Relaxed crystal structures

BaCaCdSb2 (Cmc21), relaxed in r2SCAN+rVV10:
{"group": "Cmc2_1", "cell": {"a": 4.734, "b": 18.705, "c": 7.415}, "sites": [["Ba", "4a", 0, 0.1979, 0], ["Ca", "4a", 0, 0.0206, 0.3009], ["Cd", "4a", 0, 0.4059, 0.1323], ["Sb", "4a", 0, 0.1662, 0.5172], ["Sb", "4a", 0, 0.4413, 0.5197]]}

Ba5Sb4 (Cmce), relaxed in r2SCAN+rVV10:
{"group": "Cmce", "cell": {"a": 17.789, "b": 9.055, "c": 9.102}, "sites": [["Ba", "4a", 0, 0, 0], ["Ba", "16g", 0.1462, 0.3303, 0.8342], ["Sb", "8f", 0, 0.3872, 0.1127], ["Sb", "8d", 0.1987, 0, 0]]}

Ca4CdSb4 (Cmce), relaxed in r2SCAN+rVV10:
{"group": "Cmce", "cell": {"a": 15.402, "b": 8.245, "c": 8.277}, "sites": [["Cd", "4a", 0, 0, 0], ["Ca", "16g", 0.1417, 0.3285, 0.833], ["Sb", "8f", 0, 0.3775, 0.123], ["Sb", "8d", 0.1932, 0, 0]]}

Ca4Sb3 (I-43d), relaxed in r2SCAN+rVV10:
{"group": "I-43d", "cell": {"a": 9.427}, "sites": [["Ca", "16c", 0.074, 0.074, 0.074], ["Sb", "12a", 0.375, 0, 0.25]]}

Ca4Sb3 (I-43d), no spin, relaxed in r2SCAN+rVV10:
{"group": "I-43d", "cell": {"a": 9.428}, "sites": [["Ca", "16c", 0.0741, 0.0741, 0.0741], ["Sb", "12a", 0.375, 0, 0.25]]}

Ca3Sb2 (I-4), no spin, relaxed in r2SCAN+rVV10:
{"group": "I-4", "cell": {"a": 9.344, "c": 10.804}, "sites": [["Ca", "2a", 0, 0, 0], ["Ca", "8g", 0.074, 0.8149, 0.2535], ["Ca", "8g", 0.085, 0.6743, 0.5628], ["Sb", "2b", 0, 0, 0.5], ["Sb", "2c", 0, 0.5, 0.25], ["Sb", "8g", 0.2486, 0.1165, 0.1393]]}

BaCa4Sb4 (Cmce), relaxed in r2SCAN+rVV10:
{"group": "Cmce", "cell": {"a": 16.628, "b": 8.456, "c": 8.457}, "sites": [["Ba", "4a", 0, 0, 0], ["Ca", "16g", 0.148, 0.3322, 0.8379], ["Sb", "8f", 0, 0.3819, 0.1173], ["Sb", "8d", 0.2043, 0, 0]]}
